Relaxed crystal structures

ScZn11 (Pm-3m), relaxed in r2SCAN:
{"group": "Pm-3m", "cell": {"a": 8.153}, "sites": [["Sc", "3d", 0.5, 0, 0], ["Zn", "1b", 0.5, 0.5, 0.5], ["Zn", "8g", 0.1587, 0.1587, 0.1587], ["Zn", "12i", 0, 0.3453, 0.3453], ["Zn", "12j", 0.5, 0.2656, 0.2656]]}

PdZn11 (P63/mmc), relaxed in r2SCAN:
{"group": "P6_3/mmc", "cell": {"a": 5.497, "c": 12.822}, "sites": [["Pd", "2c", "1/3", "2/3", 0.25], ["Zn", "6h", 0.832, 0.664, 0.25], ["Zn", "4f", "1/3", "2/3", 0.5814], ["Zn", "12k", 0.8334, 0.6668, 0.583]]}

ZrZn11 (Pm-3m), relaxed in r2SCAN:
{"group": "Pm-3m", "cell": {"a": 8.118}, "sites": [["Zr", "3d", 0.5, 0, 0], ["Zn", "1b", 0.5, 0.5, 0.5], ["Zn", "8g", 0.1583, 0.1583, 0.1583], ["Zn", "12i", 0, 0.3448, 0.3448], ["Zn", "12j", 0.5, 0.2654, 0.2654]]}

CaZn11 (Pm-3m), relaxed in r2SCAN:
{"group": "Pm-3m", "cell": {"a": 8.291}, "sites": [["Ca", "3d", 0.5, 0, 0], ["Zn", "1b", 0.5, 0.5, 0.5], ["Zn", "8g", 0.161, 0.161, 0.161], ["Zn", "12i", 0, 0.3472, 0.3472], ["Zn", "12j", 0.5, 0.2687, 0.2687]]}

YZn11 (Pm-3m), relaxed in r2SCAN:
{"group": "Pm-3m", "cell": {"a": 8.24}, "sites": [["Y", "3d", 0.5, 0, 0], ["Zn", "1b", 0.5, 0.5, 0.5], ["Zn", "8g", 0.1596, 0.1596, 0.1596], ["Zn", "12i", 0, 0.3465, 0.3465], ["Zn", "12j", 0.5, 0.2677, 0.2677]]}

YZn11 (Pm-3m), relaxed in PBEsol:
{"group": "Pm-3m", "cell": {"a": 8.179}, "sites": [["Y", "3d", 0.5, 0, 0], ["Zn", "1b", 0.5, 0.5, 0.5], ["Zn", "8g", 0.1591, 0.1591, 0.1591], ["Zn", "12i", 0, 0.3464, 0.3464], ["Zn", "12j", 0.5, 0.2677, 0.2677]]}

NdZn11 (Pm-3m), relaxed in r2SCAN:
{"group": "Pm-3m", "cell": {"a": 8.299}, "sites": [["Nd", "3d", 0.5, 0, 0], ["Zn", "1b", 0.5, 0.5, 0.5], ["Zn", "8g", 0.1607, 0.1607, 0.1607], ["Zn", "12i", 0, 0.3473, 0.3473], ["Zn", "12j", 0.5, 0.2689, 0.2689]]}

LuZn11 (Pm-3m), relaxed in r2SCAN:
{"group": "Pm-3m", "cell": {"a": 8.199}, "sites": [["Lu", "3d", 0.5, 0, 0], ["Zn", "1b", 0.5, 0.5, 0.5], ["Zn", "8g", 0.1593, 0.1593, 0.1593], ["Zn", "12i", 0, 0.3459, 0.3459], ["Zn", "12j", 0.5, 0.2668, 0.2668]]}
